Relaxed point defects in MgSiO3 (Pbca)

Each is one defect in a periodic cell, named by the atoms that it adds and removes. Nearby atoms may have rearranged, and its site needn't be the most stable one. Unless it was free, the lattice is the bulk crystal's, which may come from another functional.

Cr in place of one Si atom (CrMg32O96Si31, charge +2), loosely relaxed in r2SCAN:
160
Lattice="-5.1742 0 8.8111 5.1742 0 8.8111 0 18.238 0" pbc="T T T"
Mg 0.705 2.282 1.36
O 0.154 12.433 1.414
Si 0.24 14.051 1.381
O 0.549 17.27 1.711
O 0.865 5.538 1.941
O -0.882 14.634 2.439
O -0.574 8.152 2.695
Mg -0.775 11.262 2.925
O 1.554 1.139 3.007
O -0.168 3.345 2.993
Si -0.255 4.957 3.006
Si 1.018 8.588 2.96
O 0.989 10.231 2.987
Si 1.545 17.764 2.984
Mg -0.87 16.18 4.141
O 0.941 16.988 4.249
Mg -1.849 6.843 4.299
O 1.62 7.899 4.259
O 2.375 3.445 4.379
O -0.204 5.68 4.424
O 0.176 12.602 4.371
O -2.346 14.804 4.431
O -0.966 1.214 4.548
Mg 0.73 2.278 4.508
Mg 1.895 11.151 4.488
O -1.563 10.419 4.579
Si -1.547 0.502 5.845
Si -2.831 4.161 5.8
Si 2.337 4.16 5.799
O -2.74 5.776 5.817
O 2.426 5.774 5.812
Mg 0.71 6.833 5.764
O -1.003 7.997 5.8
Si -1.001 9.607 5.837
Cr 0.279 13.273 5.826
O 0.154 14.881 5.772
Mg -3.303 16.006 5.767
Mg 1.929 16.096 5.76
O -1.552 17.099 5.826
O 2.043 0.946 6.112
O -3.131 0.955 6.115
O 0.603 10.116 6.071
O 0.871 3.585 6.353
O -3.477 12.73 6.379
O 1.763 12.694 6.389
O -0.932 12.708 6.835
O -1.715 3.585 6.868
O 3.459 3.583 6.86
O -0.547 0.952 7.111
O -1.989 10.093 7.115
O 3.17 10.092 7.092
Si -4.131 0.505 7.383
Si 1.041 0.499 7.377
Si -0.249 4.162 7.418
O -0.159 5.778 7.399
Mg 3.297 6.825 7.441
O -3.585 7.979 7.403
O 1.571 7.988 7.392
Si -3.584 9.592 7.38
Si 1.583 9.599 7.364
O -2.414 14.921 7.427
O 2.737 14.922 7.395
O -4.145 17.11 7.41
O 1.011 17.095 7.392
Mg -1.873 6.838 7.454
Si -2.429 13.323 7.474
Si 2.932 13.339 7.481
Mg -0.769 16.097 7.549
O -4.172 10.358 8.649
O 0.983 10.379 8.617
O -3.551 1.234 8.671
O 1.622 1.216 8.67
Mg -1.852 2.278 8.718
Mg 3.322 2.277 8.704
Mg 4.428 11.289 8.671
O -0.204 3.444 8.838
O 4.969 3.447 8.832
O -2.784 5.675 8.791
O 2.381 5.674 8.782
Mg -0.776 11.259 8.763
O -4.967 14.761 8.763
O 0.192 14.791 8.772
Mg -4.433 6.837 8.902
Mg 0.741 6.852 8.916
O 4.209 7.874 8.944
O -2.352 12.552 8.854
O 2.821 12.564 8.85
Mg 1.821 16.033 8.95
O -0.964 7.902 8.963
Mg -3.388 16.055 8.976
O -1.662 17.028 9.021
O 3.562 16.996 8.961
O 4.152 1.146 10.21
O -1.03 1.154 10.243
Mg 0.705 2.28 10.176
O -2.754 3.348 10.23
O 2.422 3.344 10.219
Si -2.839 4.96 10.213
Si 2.333 4.957 10.203
Si 3.605 8.586 10.226
O 3.586 10.22 10.182
Mg -3.309 11.347 10.189
Mg 1.861 11.36 10.166
O 0.149 12.446 10.205
Si 0.23 14.061 10.199
Si 4.141 17.773 10.225
Si -1.557 8.601 10.263
O -1.584 10.235 10.266
Si -1.049 17.78 10.285
O -3.15 8.145 10.512
O 2.018 8.138 10.497
O 0.541 17.28 10.52
O 0.866 5.537 10.749
O -3.474 14.617 10.763
O 1.694 14.631 10.766
O -1.721 5.54 11.279
O 3.452 5.535 11.269
O -0.896 14.616 11.275
O -0.554 8.144 11.523
O 3.14 17.285 11.5
O -2.036 17.279 11.555
O 1.562 1.148 11.805
O -0.162 3.35 11.807
Si -0.249 4.961 11.819
Si 1.035 8.609 11.776
O 1.036 10.242 11.788
O 2.769 12.45 11.818
Si -2.358 14.06 11.843
Si 2.829 14.066 11.822
Si 1.545 17.774 11.78
Mg -1.882 2.285 11.861
Mg 3.292 2.278 11.852
Mg -0.696 11.369 11.856
O -2.476 12.438 11.876
Mg -1.842 6.847 13.115
O 1.633 7.899 13.067
Mg -0.749 16.019 13.086
O 0.987 17 13.054
O 2.391 3.446 13.19
O -0.196 5.68 13.238
O 0.228 12.561 13.179
Mg 0.74 2.284 13.318
Mg 1.829 11.321 13.321
O -2.421 14.79 13.264
O -0.96 1.246 13.365
O -1.546 10.314 13.361
Mg 0.719 6.834 14.575
O -1.003 7.964 14.638
Si 0.254 13.305 14.581
O 0.159 14.911 14.605
O -1.534 17.121 14.62
Si -1.533 0.516 14.652
Si -0.984 9.575 14.656
O 0.595 10.079 14.921
O 0.875 3.583 15.155
O -0.86 12.724 15.658
O -0.543 0.967 15.923
Si -0.246 4.157 16.22
O -0.154 5.77 16.203
Mg -0.696 16.019 16.25

Cr in place of one Si atom (CrMg32O96Si31, charge -2, atomic moments summing to 3.3 μB), loosely relaxed in r2SCAN:
160
Lattice="-5.1742 0 8.8111 5.1742 0 8.8111 0 18.238 0" pbc="T T T"
Mg 0.715 2.258 1.388
O 0.176 12.453 1.39
Si 0.252 14.074 1.374
O 0.578 17.266 1.641
O 0.906 5.53 1.991
O -0.874 14.624 2.436
O -0.525 8.171 2.705
Si 1.569 17.734 2.93
O 1.572 1.118 2.966
O -0.13 3.332 3.048
Si 1.062 8.628 2.98
O 1.052 10.25 2.991
Mg -0.692 11.372 3.027
Si -0.214 4.936 3.056
O 0.954 16.956 4.167
Mg -1.826 6.848 4.308
O 1.634 7.889 4.268
Mg -0.791 16.045 4.299
O 2.388 3.471 4.378
O 0.222 12.493 4.367
O -2.399 14.773 4.416
O -0.178 5.683 4.464
Mg 1.868 11.37 4.506
Mg 0.829 2.09 4.635
O -1.606 10.339 4.554
O -0.998 1.26 4.664
O 0.125 14.844 5.708
Mg -3.322 15.995 5.742
Mg 1.843 16.011 5.733
Si 2.352 4.15 5.816
Si -2.816 4.181 5.806
O -2.743 5.803 5.816
O 2.437 5.779 5.835
Mg 0.722 6.837 5.795
O -1.011 7.978 5.819
Si -1.026 9.597 5.839
Si 0.252 13.259 5.765
O -1.652 17.113 5.778
Si -1.677 0.513 5.919
O 2.131 1.065 5.886
O -3.329 0.947 5.994
O 0.561 10.063 6.118
O -3.45 12.687 6.346
O 1.722 12.684 6.335
O 0.9 3.625 6.411
O -1.683 3.652 6.848
O -0.868 12.678 6.838
O 3.51 3.635 6.858
O -2.026 10.072 7.102
O 3.145 10.068 7.102
O 0.962 16.846 7.246
Si -4.205 0.51 7.349
Cr 0.851 0.525 7.396
O -1.119 0.959 7.355
O -0.144 5.8 7.424
O -3.594 7.98 7.418
O 1.579 7.975 7.42
Si -3.611 9.599 7.382
Si 1.56 9.594 7.383
Si -2.323 13.281 7.402
Si 2.85 13.263 7.399
O -2.441 14.883 7.382
O 2.79 14.856 7.39
Mg -0.735 15.984 7.415
O -4.172 17.113 7.395
Si -0.237 4.174 7.458
Mg -1.868 6.836 7.461
Mg 3.305 6.837 7.466
O -3.638 1.259 8.638
O 1.68 1.551 8.722
Mg -1.85 2.187 8.714
Mg 3.383 2.261 8.701
O -4.188 10.347 8.662
O 0.98 10.341 8.663
Mg -0.724 11.38 8.698
Mg 4.449 11.37 8.693
O 0.184 14.71 8.749
O -2.787 5.685 8.815
O 2.411 5.707 8.845
O -2.365 12.547 8.818
O 2.804 12.518 8.809
O -4.964 14.783 8.763
Mg 1.784 16.034 8.795
O -0.281 3.545 8.916
O 4.986 3.502 8.876
Mg 0.75 6.841 8.938
Mg -4.417 6.853 8.939
Mg -3.361 16.026 8.899
O -0.954 7.89 8.967
O 4.228 7.897 8.969
O -1.625 16.929 9.007
O 3.549 16.991 8.96
Mg 0.742 2.314 10.175
O -2.746 3.33 10.236
Si -2.814 4.935 10.224
Si -1.529 8.632 10.25
O -1.549 10.254 10.216
O 3.633 10.255 10.218
Mg -3.277 11.391 10.168
Mg 1.895 11.382 10.171
O 0.175 12.432 10.227
Si 0.253 14.054 10.185
Si -1.01 17.751 10.223
Si 4.152 17.751 10.222
O -1.021 1.133 10.26
O 4.186 1.133 10.25
O 2.489 3.404 10.345
Si 2.379 4.987 10.272
Si 3.648 8.633 10.252
O -3.113 8.156 10.528
O 2.063 8.17 10.53
O 0.582 17.274 10.477
O -3.458 14.622 10.75
O 1.714 14.613 10.739
O 0.906 5.575 10.813
O -1.687 5.537 11.273
O 3.511 5.591 11.316
O -0.866 14.619 11.253
O -0.526 8.171 11.512
O -2.011 17.263 11.51
O 3.171 17.261 11.503
O 1.614 1.122 11.805
O -0.14 3.35 11.835
Si -0.227 4.952 11.843
Si 1.059 8.634 11.793
O 1.045 10.256 11.815
O 2.768 12.448 11.797
O -2.409 12.451 11.802
Si -2.33 14.072 11.814
Si 2.836 14.071 11.806
Si 1.575 17.744 11.751
Mg -1.849 2.23 11.889
Mg 3.333 2.247 11.896
Mg -0.689 11.385 11.851
O 0.977 16.951 12.997
Mg -1.849 6.828 13.132
O 1.635 7.893 13.077
Mg -0.769 16.031 13.087
O 2.38 3.475 13.195
O 0.224 12.545 13.188
O -2.372 14.78 13.234
O -0.851 1.182 13.306
Mg 0.809 2.191 13.329
O -0.2 5.688 13.258
Mg 1.87 11.387 13.319
O -1.598 10.344 13.366
Si -1.557 0.511 14.587
Mg 0.717 6.851 14.589
O -1.017 7.977 14.626
Si 0.261 13.28 14.602
O 0.162 14.883 14.611
O -1.535 17.102 14.597
Si -1.027 9.596 14.651
O 0.559 10.064 14.931
O 0.912 3.628 15.209
O -0.858 12.671 15.654
O -0.605 0.974 15.912
O -0.141 5.806 16.231
Mg -0.734 16.008 16.233
Si -0.221 4.186 16.251

Cr in place of one Si atom (CrMg32O96Si31, charge -1, atomic moments summing to 2.7 μB), loosely relaxed in r2SCAN:
160
Lattice="-5.1742 0 8.8111 5.1742 0 8.8111 0 18.238 0" pbc="T T T"
Mg 0.726 2.262 1.377
O 0.165 12.456 1.4
Si 0.245 14.072 1.386
O 0.569 17.266 1.68
O 0.893 5.522 1.973
O -0.878 14.636 2.449
O -0.543 8.166 2.704
O 1.577 1.125 2.977
O -0.137 3.332 3.03
Si -0.229 4.941 3.038
Si 1.045 8.633 2.976
O 1.033 10.255 2.997
Mg -0.704 11.38 3.038
Si 1.561 17.74 2.958
O 0.953 16.993 4.223
Mg -1.832 6.867 4.296
O 1.622 7.886 4.258
Mg -0.78 16.024 4.304
O 2.399 3.463 4.377
O -0.195 5.679 4.45
O 0.211 12.538 4.374
O -2.393 14.779 4.426
Mg 1.849 11.371 4.514
Mg 0.809 2.159 4.576
O -1.614 10.349 4.558
O -0.984 1.249 4.653
Si -2.827 4.186 5.794
Si 2.349 4.159 5.808
O -2.747 5.802 5.806
O 2.427 5.78 5.824
Mg 0.714 6.85 5.781
O -1.017 7.983 5.816
Si -1.033 9.604 5.84
Si 0.245 13.28 5.784
O 0.138 14.881 5.773
Mg -3.321 15.979 5.752
Mg 1.852 16.005 5.766
O -1.641 17.11 5.786
Si -1.688 0.505 5.891
O 2.129 1.082 5.946
O -3.313 0.953 6.01
O 0.555 10.074 6.113
O 1.711 12.703 6.347
O 0.887 3.598 6.38
O -3.463 12.7 6.353
O -1.706 3.638 6.854
O 3.484 3.622 6.872
O -0.877 12.7 6.85
O -2.033 10.078 7.105
O 3.14 10.074 7.105
O -1.011 0.946 7.296
O 0.968 16.974 7.334
Si -4.197 0.499 7.359
Cr 0.922 0.563 7.357
Si -0.246 4.168 7.434
O -0.151 5.787 7.42
O -3.603 7.985 7.41
O 1.569 7.981 7.411
Si -3.619 9.605 7.379
Si 1.553 9.603 7.38
Si -2.337 13.284 7.412
Si 2.836 13.277 7.411
O -2.444 14.891 7.395
O 2.758 14.881 7.398
Mg -0.738 15.985 7.439
O -4.175 17.108 7.4
Mg -1.874 6.85 7.454
Mg 3.3 6.853 7.456
O -3.609 1.245 8.637
O 1.717 1.337 8.734
Mg -1.842 2.186 8.69
Mg 3.395 2.251 8.697
O -4.2 10.354 8.658
O 0.972 10.35 8.659
Mg -0.739 11.375 8.701
Mg 4.434 11.371 8.698
O -2.792 5.682 8.798
O 2.399 5.696 8.812
O 2.795 12.545 8.826
O -2.376 12.555 8.829
O -4.975 14.788 8.777
O 0.189 14.754 8.771
O -0.222 3.457 8.855
O 4.996 3.478 8.851
Mg -4.421 6.869 8.93
Mg 0.751 6.861 8.931
Mg -3.359 16.006 8.911
Mg 1.804 16.017 8.865
O -0.963 7.888 8.967
O 4.215 7.893 8.968
O -1.632 16.95 9.007
O 3.553 16.996 8.969
O -1.014 1.123 10.24
O 4.188 1.134 10.247
Mg 0.736 2.276 10.18
O -2.734 3.333 10.218
Si -2.824 4.942 10.209
Si 2.363 4.967 10.23
Si -1.544 8.634 10.247
Si 3.632 8.636 10.248
O -1.561 10.256 10.218
O 3.618 10.258 10.219
Mg -3.29 11.387 10.172
Mg 1.883 11.383 10.172
O 0.164 12.446 10.224
Si 0.246 14.063 10.198
Si -1.026 17.739 10.247
Si 4.149 17.75 10.238
O 2.465 3.366 10.259
O -3.131 8.16 10.521
O 2.045 8.167 10.52
O 0.571 17.275 10.491
O 0.893 5.545 10.779
O -3.464 14.635 10.756
O 1.71 14.632 10.751
O -1.697 5.53 11.265
O 3.487 5.549 11.291
O -0.874 14.633 11.266
O -0.542 8.166 11.511
O -2.02 17.267 11.529
O 3.16 17.271 11.513
O 1.6 1.127 11.804
O -0.14 3.346 11.818
Si -0.235 4.954 11.831
Si 1.044 8.637 11.785
O 1.03 10.258 11.81
O -2.422 12.457 11.81
O 2.754 12.452 11.803
Si -2.341 14.073 11.823
Si 2.832 14.07 11.816
Si 1.565 17.744 11.766
Mg -1.85 2.248 11.867
Mg 3.329 2.249 11.883
Mg -0.704 11.384 11.854
O 0.968 16.967 13.02
Mg -1.847 6.851 13.117
O 1.626 7.893 13.066
Mg -0.768 16.012 13.104
O 2.391 3.463 13.189
O -0.203 5.686 13.246
O 0.211 12.553 13.191
O -2.39 14.794 13.24
O -0.876 1.197 13.314
Mg 0.792 2.219 13.328
Mg 1.851 11.376 13.323
O -1.613 10.352 13.37
Si -1.542 0.513 14.6
Mg 0.712 6.863 14.58
O -1.023 7.982 14.624
Si 0.248 13.281 14.606
O 0.151 14.89 14.618
O -1.557 17.113 14.613
Si -1.035 9.603 14.65
O 0.553 10.073 14.925
O 0.888 3.623 15.172
O -0.874 12.693 15.665
O -0.597 0.977 15.92
Si -0.23 4.187 16.237
O -0.149 5.802 16.221
Mg -0.731 15.993 16.25

Cr in place of one Si atom (CrMg32O96Si31, atomic moments summing to 1.8 μB), loosely relaxed in r2SCAN:
160
Lattice="-5.1742 0 8.8111 5.1742 0 8.8111 0 18.238 0" pbc="T T T"
Mg 0.722 2.263 1.364
O 0.165 12.46 1.405
Si 0.25 14.073 1.392
O 0.554 17.278 1.7
O 0.877 5.523 1.957
O -0.872 14.648 2.455
O -0.551 8.159 2.704
O 1.567 1.134 2.987
O -0.154 3.337 3.006
Si -0.244 4.95 3.022
Si 1.037 8.632 2.974
O 1.026 10.255 2.997
Mg -0.706 11.379 3.044
Si 1.552 17.749 2.97
O 0.968 17.003 4.249
Mg -1.837 6.877 4.297
O 1.615 7.884 4.255
Mg -0.754 16.001 4.301
O 2.387 3.447 4.385
O -0.206 5.672 4.44
O 0.211 12.559 4.377
O -2.381 14.794 4.429
Mg 0.762 2.226 4.524
Mg 1.843 11.366 4.512
O -0.979 1.235 4.582
O -1.614 10.352 4.559
Si -1.631 0.5 5.839
Si -2.834 4.181 5.795
Si 2.341 4.163 5.806
O -2.75 5.792 5.808
O 2.423 5.777 5.819
Mg 0.709 6.857 5.773
O -1.021 7.984 5.817
Si -1.034 9.606 5.84
Si 0.25 13.281 5.795
O 0.157 14.894 5.805
Mg -3.304 15.972 5.762
Mg 1.883 15.962 5.754
O -1.59 17.111 5.811
O 2.069 1.026 6.008
O -3.232 0.955 6.051
O 0.554 10.079 6.111
O 0.878 3.584 6.367
O -3.458 12.705 6.352
O 1.716 12.709 6.351
O -1.717 3.617 6.864
O 3.467 3.6 6.876
O -0.873 12.709 6.859
O -2.033 10.08 7.107
O 3.14 10.079 7.108
O -0.785 1.005 7.179
Si -4.169 0.49 7.366
Cr 0.976 0.522 7.382
Si -0.25 4.167 7.423
O -0.158 5.779 7.414
O -3.607 7.985 7.404
O 1.565 7.983 7.404
Si -3.621 9.607 7.378
Si 1.552 9.606 7.378
Si -2.338 13.279 7.417
Si 2.841 13.275 7.415
O -2.435 14.892 7.403
O 2.759 14.887 7.401
O 1.026 17.017 7.398
O -4.162 17.104 7.4
Mg -1.878 6.857 7.452
Mg 3.296 6.861 7.452
Mg -0.725 15.953 7.453
O -3.574 1.239 8.637
O 1.678 1.247 8.741
Mg -1.841 2.225 8.686
Mg 3.381 2.28 8.705
O -4.201 10.354 8.659
O 0.972 10.352 8.659
Mg -0.744 11.362 8.704
Mg 4.432 11.365 8.704
O -0.198 3.428 8.834
O 4.993 3.463 8.837
O -2.796 5.677 8.788
O 2.384 5.683 8.793
O -2.376 12.559 8.836
O 2.797 12.557 8.835
O -4.97 14.797 8.786
O 0.207 14.775 8.784
Mg -4.425 6.877 8.923
Mg 0.748 6.876 8.922
Mg 1.858 15.95 8.935
Mg -3.34 15.994 8.917
O -0.97 7.884 8.966
O 4.206 7.887 8.967
O -1.616 16.989 8.973
O 3.554 17.003 8.966
O -1.017 1.133 10.224
O 4.163 1.14 10.219
Mg 0.697 2.297 10.221
O -2.738 3.337 10.214
O 2.435 3.35 10.222
Si -2.835 4.95 10.205
Si 2.343 4.963 10.212
Si -1.551 8.631 10.247
Si 3.625 8.633 10.248
O -1.563 10.254 10.221
O 3.613 10.256 10.222
Mg -3.294 11.38 10.173
Mg 1.882 11.378 10.173
O 0.164 12.451 10.222
Si 0.25 14.062 10.206
Si -1.035 17.747 10.248
Si 4.141 17.754 10.241
O -3.138 8.157 10.519
O 2.037 8.16 10.516
O 0.557 17.282 10.508
O 0.875 5.53 10.766
O -3.458 14.646 10.758
O 1.717 14.642 10.756
O -1.713 5.528 11.268
O 3.466 5.531 11.276
O -0.87 14.643 11.265
O -0.55 8.159 11.513
O -2.034 17.276 11.515
O 3.144 17.285 11.511
O 1.572 1.139 11.805
O -0.159 3.349 11.823
Si -0.25 4.962 11.83
Si 1.037 8.634 11.783
O 1.026 10.256 11.808
O -2.423 12.457 11.807
O 2.753 12.458 11.809
Si -2.335 14.069 11.819
Si 2.84 14.07 11.824
Si 1.553 17.753 11.778
Mg -1.874 2.262 11.86
Mg 3.306 2.263 11.86
Mg -0.707 11.378 11.856
O 0.97 16.994 13.05
Mg -1.846 6.872 13.115
O 1.62 7.889 13.063
Mg -0.744 15.986 13.103
O 2.388 3.45 13.191
O -0.21 5.684 13.247
O 0.211 12.561 13.188
O -2.376 14.79 13.238
O -0.93 1.218 13.339
Mg 0.762 2.246 13.335
Mg 1.844 11.365 13.324
O -1.615 10.354 13.371
Si -1.543 0.492 14.618
Mg 0.71 6.868 14.579
O -1.025 7.985 14.627
Si 0.252 13.28 14.607
O 0.161 14.893 14.622
O -1.564 17.104 14.616
Si -1.035 9.608 14.652
O 0.553 10.078 14.922
O 0.875 3.605 15.159
O -0.869 12.702 15.67
O -0.579 0.963 15.914
Si -0.238 4.182 16.227
O -0.159 5.792 16.215
Mg -0.712 15.976 16.257

Cr in place of one Si atom (CrMg64O192Si63, charge +1, atomic moments summing to 0.9 μB), relaxed in r2SCAN:
320
Lattice="-10.3484 0 8.8111 10.3484 0 8.8111 0 18.238 0" pbc="T T T"
O -1.023 1.14 1.417
Mg 0.708 2.265 1.357
Si -1.551 8.632 1.439
O -1.561 10.255 1.415
O 0.167 12.459 1.413
Si 0.256 14.07 1.396
Si -1.035 17.755 1.439
O 0.549 17.281 1.726
O 0.868 5.531 1.949
O 1.723 14.646 1.948
O -1.721 5.536 2.464
O -0.863 14.648 2.466
O -0.554 8.158 2.707
O -2.036 17.285 2.707
O 3.142 17.28 2.708
O 1.564 1.138 3.01
Mg -1.884 2.274 3.04
Mg 3.299 2.264 3.04
O -0.168 3.349 2.993
Si -0.256 4.964 3.012
Si 1.035 8.629 2.977
O 1.026 10.252 3
Mg -0.705 11.375 3.047
O -2.419 12.459 3.003
O 2.757 12.451 2.99
Si -2.329 14.07 3.018
Si 2.852 14.06 2.995
Si 1.557 17.753 2.983
O -4.202 16.997 4.249
Mg -1.841 6.873 4.304
Mg 3.333 6.873 4.304
O -3.557 7.882 4.256
O 1.617 7.88 4.257
Mg -0.737 15.983 4.291
Mg 4.458 15.962 4.279
O 0.982 17.008 4.273
O -2.796 3.436 4.389
O 2.396 3.43 4.401
O -0.207 5.669 4.439
O 4.965 5.676 4.439
O -4.964 12.559 4.378
O 0.213 12.564 4.381
O -2.368 14.795 4.437
O 2.822 14.774 4.419
O 4.241 1.221 4.541
Mg -4.439 2.254 4.518
Mg 0.734 2.288 4.478
Mg -3.329 11.359 4.513
Mg 1.847 11.362 4.508
O -0.97 1.245 4.581
O -1.613 10.35 4.562
O 3.562 10.355 4.562
Mg 1.914 15.918 5.719
Si -6.737 0.483 5.838
Si -1.626 0.478 5.805
Si 3.695 0.464 5.821
Si -2.842 4.165 5.804
Si 2.346 4.157 5.817
O -2.748 5.775 5.819
O 2.424 5.767 5.826
Mg -4.465 6.859 5.772
Mg 0.711 6.856 5.77
Mg 5.886 6.868 5.767
O -6.195 7.982 5.821
O -1.019 7.978 5.821
O 4.15 7.984 5.818
Si -6.206 9.605 5.843
Si -1.031 9.602 5.842
Si 4.143 9.608 5.842
Si -4.923 13.275 5.798
Si 0.254 13.276 5.802
Si 5.436 13.28 5.798
O -5.011 14.889 5.812
O 0.174 14.897 5.823
O 5.348 14.896 5.816
Mg -3.304 15.959 5.765
O -6.739 17.099 5.812
O -1.567 17.099 5.817
O 3.618 17.088 5.81
O -3.198 0.949 6.079
O 2.094 0.995 6.078
O -4.617 10.075 6.113
O 0.556 10.077 6.113
O 5.731 10.08 6.114
O 6.048 3.597 6.346
O -4.305 3.588 6.36
O 0.879 3.562 6.368
O -3.457 12.699 6.351
O 1.722 12.713 6.356
O 6.9 12.71 6.354
O -6.892 3.59 6.864
O -1.718 3.582 6.871
O 3.466 3.586 6.898
O -6.041 12.705 6.865
O -0.868 12.713 6.867
O 4.313 12.712 6.866
O -5.75 0.954 7.114
O 4.641 0.954 7.107
O -7.204 10.078 7.111
O -2.029 10.075 7.11
O 3.143 10.079 7.109
O 8.319 10.084 7.112
O -0.686 0.944 7.151
Si -4.166 0.482 7.38
Cr 1.009 0.519 7.377
Si 6.234 0.483 7.389
Si -5.429 4.167 7.422
Si -0.251 4.157 7.421
Si 4.946 4.186 7.418
O -5.337 5.778 7.408
O -0.16 5.765 7.415
O 5.016 5.794 7.401
O -3.606 7.979 7.405
O 1.565 7.981 7.402
O 6.742 7.988 7.404
Si -3.619 9.602 7.381
Si 1.556 9.605 7.379
Si 6.731 9.611 7.381
Si -7.506 13.278 7.421
Si -2.342 13.266 7.42
Si 2.848 13.276 7.418
Si 8.022 13.28 7.421
O -7.595 14.892 7.405
O -2.437 14.882 7.409
O 2.756 14.896 7.404
O 7.931 14.894 7.406
O -4.153 17.099 7.404
O 1.042 17.081 7.406
O 6.205 17.099 7.409
Mg -7.052 6.859 7.455
Mg -1.878 6.856 7.455
Mg 3.299 6.867 7.453
Mg 8.473 6.864 7.455
Mg -0.738 15.909 7.457
Mg -5.883 15.967 7.452
Mg 4.483 15.965 7.451
O -3.566 1.236 8.647
O -8.731 1.232 8.661
O 1.671 1.235 8.689
O 6.8 1.237 8.669
Mg -7.02 2.253 8.706
Mg -1.872 2.268 8.724
Mg 3.414 2.327 8.72
Mg 8.512 2.258 8.707
O -4.201 10.348 8.661
O -9.376 10.353 8.661
O 0.975 10.352 8.66
O 6.148 10.355 8.662
Mg -5.917 11.358 8.706
Mg -0.745 11.351 8.708
Mg 4.434 11.363 8.711
Mg 9.606 11.364 8.709
O -5.385 3.441 8.839
O -0.189 3.399 8.824
O 10.144 3.444 8.838
O 5.016 3.475 8.843
O -7.969 5.675 8.788
O -2.794 5.672 8.791
O 2.381 5.68 8.789
O 7.551 5.681 8.788
O -7.549 12.56 8.841
O -2.376 12.551 8.84
O 2.799 12.568 8.842
O 7.974 12.563 8.841
O -10.139 14.797 8.791
O -4.959 14.792 8.781
O 0.224 14.793 8.793
O 5.383 14.801 8.797
Mg -9.601 6.877 8.922
Mg -4.429 6.874 8.92
Mg 0.749 6.883 8.921
Mg 5.925 6.887 8.923
Mg -8.5 15.98 8.918
Mg -3.336 15.991 8.924
Mg 7.03 15.977 8.922
O -6.144 7.883 8.968
O -0.969 7.881 8.969
O 4.204 7.886 8.968
O 9.38 7.886 8.97
Mg 1.898 15.901 8.991
O -6.788 16.999 8.97
O -1.595 16.999 8.952
O 3.544 17.017 8.956
O 8.736 17.005 8.971
O -6.199 1.137 10.224
O -1.008 1.139 10.213
O 4.147 1.148 10.202
Mg -4.474 2.268 10.176
Mg 5.901 2.268 10.187
O -7.928 3.342 10.226
O -2.751 3.345 10.229
O 2.42 3.345 10.208
O 7.605 3.348 10.226
Si -8.016 4.956 10.207
Si -2.846 4.961 10.214
Si 2.333 4.966 10.208
Si 7.508 4.962 10.207
Si -6.726 8.63 10.248
Si -1.551 8.628 10.249
Si 3.622 8.632 10.249
O -6.735 10.252 10.223
O -1.56 10.251 10.226
O 3.612 10.255 10.224
Mg -8.467 11.374 10.172
Mg -3.293 11.37 10.176
Mg 1.882 11.374 10.176
Mg 7.057 11.379 10.176
O -5.004 12.455 10.216
O 0.165 12.453 10.219
O 5.342 12.461 10.223
Si -4.912 14.065 10.196
Si 0.25 14.061 10.213
Si 5.432 14.071 10.212
Si -6.211 17.751 10.247
Si -1.03 17.751 10.24
Si 4.14 17.76 10.237
Mg 0.667 2.338 10.271
O -8.314 8.158 10.521
O -3.139 8.157 10.519
O 2.033 8.158 10.519
O 7.208 8.16 10.519
O -4.62 17.283 10.519
O 0.568 17.292 10.497
O 5.722 17.287 10.513
O -4.311 5.532 10.763
O 0.862 5.52 10.761
O 6.043 5.53 10.765
O -3.449 14.647 10.753
O 1.724 14.64 10.759
O 6.897 14.65 10.765
O -6.898 5.527 11.277
O -1.724 5.533 11.278
O 3.454 5.524 11.276
O -6.033 14.644 11.259
O -0.866 14.649 11.27
O 4.305 14.649 11.272
O -5.727 8.159 11.516
O -0.552 8.158 11.516
O 4.621 8.159 11.516
O -2.032 17.282 11.498
O 3.137 17.293 11.5
O -3.604 1.14 11.806
O 1.557 1.149 11.802
O 6.736 1.138 11.812
O -5.338 3.345 11.812
O 5.009 3.342 11.809
O -0.176 3.355 11.838
Si -5.431 4.959 11.83
Si -0.26 4.972 11.84
Si 4.923 4.957 11.829
Si -4.139 8.632 11.785
Si 1.036 8.633 11.788
Si 6.21 8.63 11.788
O -4.147 10.255 11.808
O 1.026 10.255 11.809
O 6.2 10.253 11.81
O -2.42 12.459 11.809
O 2.754 12.455 11.812
Si -2.333 14.07 11.823
Si 2.846 14.064 11.831
Si -3.619 17.755 11.784
Si 1.551 17.761 11.781
Si 6.722 17.752 11.782
Mg -1.886 2.265 11.871
Mg 3.295 2.268 11.867
Mg -5.877 11.374 11.855
Mg -0.706 11.376 11.861
Mg 4.469 11.373 11.859
Mg -1.841 6.889 13.12
Mg 3.333 6.877 13.119
O -3.558 7.889 13.067
O 1.619 7.887 13.068
Mg -0.738 15.981 13.117
Mg 4.432 15.982 13.115
O -4.196 17.006 13.067
O 0.971 17.005 13.054
O 2.374 3.444 13.194
O -2.788 3.451 13.195
O 4.965 5.674 13.249
O -4.961 12.563 13.19
O 0.213 12.563 13.19
O -2.376 14.798 13.238
O 2.796 14.796 13.243
Mg -4.415 2.267 13.318
O -0.209 5.691 13.254
Mg -3.328 11.363 13.324
Mg 1.844 11.36 13.33
O -0.968 1.231 13.371
O 4.197 1.233 13.372
Mg 0.744 2.25 13.358
O -1.613 10.354 13.374
O 3.561 10.351 13.374
Si -2.831 4.176 14.611
Si 2.336 4.17 14.613
O -2.748 5.787 14.628
O 2.423 5.781 14.628
Mg 0.712 6.868 14.588
O -1.021 7.989 14.635
Si 0.258 13.281 14.611
O 0.169 14.895 14.625
Mg -3.282 15.971 14.581
Mg 1.881 15.972 14.58
O -1.557 17.099 14.627
Si -1.545 0.483 14.653
Si -1.03 9.611 14.656
O -3.131 0.959 14.928
O 2.024 0.956 14.919
O 0.559 10.081 14.924
O 0.87 3.594 15.166
O 1.723 12.708 15.165
O -1.715 3.596 15.678
O -0.862 12.709 15.678
O -0.55 0.958 15.919
Si 1.035 0.482 16.194
Si -0.25 4.172 16.233
O -0.162 5.782 16.219
O 1.566 7.984 16.217
Si 1.556 9.607 16.193
O 1.028 17.098 16.216
Mg -0.702 15.972 16.265
